Relaxed crystal structures

Ag2Bi2SeS3 (Imm2), relaxed in HSE06:
{"group": "Imm2", "cell": {"a": 5.532, "b": 5.708, "c": 12.083}, "sites": [["Ag", "2a", 0, 0, 0], ["Ag", "2b", 0, 0.5, 0.234], ["Bi", "2a", 0, 0, 0.5138], ["Bi", "2b", 0, 0.5, 0.765], ["Se", "2a", 0, 0, 0.7697], ["S", "2a", 0, 0, 0.294], ["S", "2b", 0, 0.5, 0.5445], ["S", "2b", 0, 0.5, 1.0131]]}

AgBiP2Se6 (R3), relaxed in HSE06:
{"group": "R3", "cell": {"a": 6.714, "c": 22.218}, "sites": [["P", "3a", 0, 0, 0.054], ["P", "3a", 0, 0, -0.0472], ["Bi", "3a", 0, 0, 0.3311], ["Ag", "3a", 0, 0, 0.688], ["Se", "9b", 0.2992, -0.0207, 0.085], ["Se", "9b", 0.7063, 0.0335, -0.075]]}

AgBiP2S6 (R3), relaxed in HSE06:
{"group": "R3", "cell": {"a": 6.439, "c": 22.051}, "sites": [["P", "3a", 0, 0, 0.056], ["P", "3a", 0, 0, -0.0453], ["Bi", "3a", 0, 0, 0.3268], ["Ag", "3a", 0, 0, 0.7324], ["S", "9b", 0.2753, -0.045, 0.0849], ["S", "9b", 0.7159, 0.032, -0.0705]]}

AgBiP2Se6 (P312), relaxed in HSE06:
{"group": "P312", "cell": {"a": 6.725, "c": 7.723}, "sites": [["Bi", "1c", "1/3", "2/3", 0], ["Ag", "1e", "2/3", "1/3", 0], ["P", "2g", 0, 0, 0.1456], ["Se", "6l", 0.3129, 0.0062, 0.2312]]}

AgBiP2S6 (P312), relaxed in HSE06:
{"group": "P312", "cell": {"a": 6.43, "c": 7.595}, "sites": [["Bi", "1c", "1/3", "2/3", 0], ["Ag", "1e", "2/3", "1/3", 0], ["P", "2g", 0, 0, 0.1468], ["S", "6l", 0.3031, 0.0036, 0.2246]]}

AgBiAs2S6 (P312), relaxed in HSE06:
{"group": "P312", "cell": {"a": 6.523, "c": 7.683}, "sites": [["Bi", "1c", "1/3", "2/3", 0], ["Ag", "1e", "2/3", "1/3", 0], ["As", "2g", 0, 0, 0.158], ["S", "6l", 0.3189, 0.0006, 0.231]]}

Ag3BiI6 (P312), relaxed in HSE06:
{"group": "P312", "cell": {"a": 7.771, "c": 7.777}, "sites": [["Bi", "1c", "1/3", "2/3", 0], ["Ag", "1e", "2/3", "1/3", 0], ["Ag", "2g", 0, 0, 0.2008], ["I", "6l", 0.3554, 0.0009, 0.2319]]}

AgBiP2S6 (C2), relaxed in HSE06:
{"group": "C2", "cell": {"a": 6.429, "b": 11.142, "c": 7.635, "beta": 105.43}, "sites": [["Bi", "2a", 0, 0.3333, 0], ["Ag", "2a", 0, 0.6672, 0], ["P", "4c", 0.0478, 0, 0.1515], ["S", "4c", 0.7714, 0.0018, 0.2314], ["S", "4c", 0.2264, 0.1497, 0.2321], ["S", "4c", 0.2211, 0.8485, 0.2318]]}
